Relaxed surfaces of NaCaBi (P4/nmm)

Miller indices refer to the conventional cell with roughly a = 5.2 Å, c = 7.5 Å. A slab's termination, or an adsorbate's site, needn't be the most stable one. Unless it was free, the lattice is the bulk crystal's, which may come from another functional.

A (101) slab (8 Bi, 8 Ca and 8 Na atoms), relaxed in r2SCAN+rVV10 with the first 12 atoms held:
24
Lattice="5.1986 0 0 0 9.4838 0 0 0 31.3296" pbc="T T F"
Na 1.3 8.406 11.858
Ca 1.3 4.497 12.404
Bi 3.899 6.032 13.41
Bi 1.3 1.537 13.571
Ca 3.899 3.072 14.578
Na 3.899 8.647 15.124
Na 1.3 5.556 16.206
Ca 1.3 1.647 16.752
Bi 3.899 3.183 17.758
Bi 1.3 8.171 17.919
Ca 3.899 0.222 18.926
Na 3.899 5.797 19.472
Ca 1.3 7.345 7.981
Na 1.3 1.49 8.417
Bi 3.899 8.913 8.903
Bi 1.3 4.469 9.257
Ca 3.899 5.948 10.19
Na 3.899 1.895 10.99
Na 1.3 2.824 20.339
Ca 1.3 8.256 21.14
Bi 3.899 0.25 22.072
Bi 1.3 5.29 22.426
Na 3.899 3.229 22.913
Ca 3.899 6.858 23.349

A (103) slab (10 Bi, 10 Ca and 10 Na atoms), relaxed in r2SCAN+rVV10 with the first 12 atoms held:
30
Lattice="5.1986 0 0 0 17.4971 0 0 0 26.5412" pbc="T T F"
Ca 3.899 15.301 11.503
Na 1.3 3.784 11.794
Bi 3.899 0.953 11.961
Bi 1.3 9.835 12.223
Na 3.899 7.004 12.391
Ca 1.3 12.984 12.681
Ca 3.899 10.667 13.86
Na 1.3 16.647 14.151
Bi 3.899 13.816 14.318
Bi 1.3 5.201 14.58
Na 3.899 2.37 14.747
Ca 1.3 8.35 15.038
Na 3.899 17.064 7.497
Bi 1.3 1.709 7.635
Ca 1.3 4.845 7.808
Ca 3.899 2.628 9.233
Bi 3.899 5.827 9.343
Bi 1.3 14.42 9.859
Na 1.3 7.7 9.993
Na 3.899 12.063 10.017
Ca 1.3 0.113 10.343
Ca 3.899 6.041 16.198
Na 1.3 11.588 16.524
Na 3.899 15.951 16.548
Bi 3.899 9.231 16.682
Bi 1.3 0.327 17.198
Ca 1.3 3.526 17.309
Ca 3.899 1.309 18.734
Bi 3.899 4.445 18.906
Na 1.3 6.587 19.044
